Relaxed structures from a DFT study of the etch step *HfF2 + *O + HF(g) → *HfF2-F + *O-H (HF splitting its H-F bond; once the site has reacted with 2 HF) on bare monoclinic HfO2(-111)

They can include metastable forms and reference structures, such as a clean host or a free molecule. Learned potentials proposed many of the starting structures, and made any amorphous part.

A slab (F3H3Hf36O72), relaxed in r2SCAN+rVV10 with the first 36 atoms held:
114
Lattice="11.8704 0 0 -4.9449 11.0328 0 0 0 25" pbc="T T F"
O 7.925 3.174 6
O 2.319 6.852 6
O -3.286 10.529 6
O 10.59 0.415 6.448
O 4.985 4.093 6.448
O -0.62 7.771 6.448
O 4.385 0.5 6.553
O -1.22 4.177 6.553
O 5.045 7.855 6.553
O 8.164 0.628 6.949
Hf 9.442 2.306 6.904
O 2.559 4.306 6.949
Hf 3.837 5.984 6.904
O -3.046 7.983 6.949
Hf -1.768 9.662 6.904
O 1.771 1.988 7.136
O 8.036 5.665 7.136
O 2.431 9.343 7.136
Hf 3.791 2.556 7.16
Hf -1.815 6.234 7.16
Hf 4.451 9.911 7.16
Hf 6.25 0.095 7.445
Hf 0.579 0.316 7.425
Hf 0.645 3.773 7.445
Hf 6.844 3.994 7.425
Hf 6.91 7.45 7.445
Hf 1.239 7.671 7.425
O 5.826 2.099 7.943
O 0.221 5.776 7.943
O 6.486 9.454 7.943
O -0.571 2.208 8.154
O 5.695 5.886 8.154
O 0.089 9.564 8.154
O 8.513 3.061 8.492
O 2.908 6.738 8.492
O -2.697 10.416 8.492
O 3.722 2.892 9.13
O -1.882 6.559 9.134
O 4.396 10.229 9.128
O 6.638 0.165 9.498
O 1.025 3.84 9.507
O 7.297 7.539 9.497
O 0.242 0.271 9.726
O 6.49 3.952 9.725
O 0.886 7.621 9.736
Hf 5.476 2.027 10.012
Hf 6.147 9.369 10.026
Hf -0.107 5.71 10.072
O 4.224 0.42 10.195
O 4.875 7.789 10.231
Hf -0.299 2.237 10.268
O -1.381 4.105 10.255
Hf 5.98 5.937 10.293
Hf 0.381 9.58 10.28
O 9.622 1.674 10.526
Hf 8.521 3.55 10.48
Hf 2.919 7.173 10.529
Hf -2.658 10.88 10.467
O 4.055 5.333 10.551
O -1.571 9.036 10.567
Hf 8.371 0.082 10.72
Hf 2.753 3.806 10.768
Hf -2.828 7.419 10.758
O 1.775 1.84 11.071
O 8.002 5.522 11.076
O 2.444 9.163 11.082
O 7.209 1.938 11.26
O 1.625 5.595 11.285
O -3.986 9.275 11.284
O 4.499 2.853 11.617
O -1.118 6.6 11.635
O 5.223 10.303 11.621
O -0.297 2.54 12.323
O 5.966 6.417 12.318
O 0.413 10.041 12.296
O 8.845 3.533 12.572
O 3.283 7.124 12.647
O -2.385 10.935 12.585
O 8.046 0.044 12.786
O 2.445 3.695 12.87
O -3.191 7.366 12.883
Hf 1.505 1.726 13.217
Hf 7.632 1.99 13.311
Hf 2.092 9.098 13.347
Hf -3.586 9.379 13.324
Hf 7.565 5.503 13.383
O 0.003 5.08 13.527
O 0.869 7.441 13.532
Hf 4.531 3.029 13.584
O 6.503 3.75 13.637
Hf 2.008 5.697 13.618
Hf 5.166 10.702 13.568
O 0.288 0.17 13.734
Hf -1.164 6.874 13.671
Hf -1.285 3.528 13.757
O 6.374 8.906 13.838
O 5.747 1.387 13.855
Hf 5.04 7.354 13.908
Hf -0.513 10.728 13.902
O 9.492 1.648 14.241
O -1.741 8.989 14.224
O 3.978 9.23 14.223
O 3.272 1.572 14.325
O 9.465 5.299 14.287
O 3.927 4.773 14.495
O 0.384 2.693 14.838
O 6.471 6.304 14.809
O 1.018 9.892 14.786
F 3.324 6.984 15.104
H 4.225 5.146 15.332
H 0.861 3.325 15.393
F 1.428 5.346 15.607
H 0.369 6.093 15.803
F -0.489 6.667 15.782
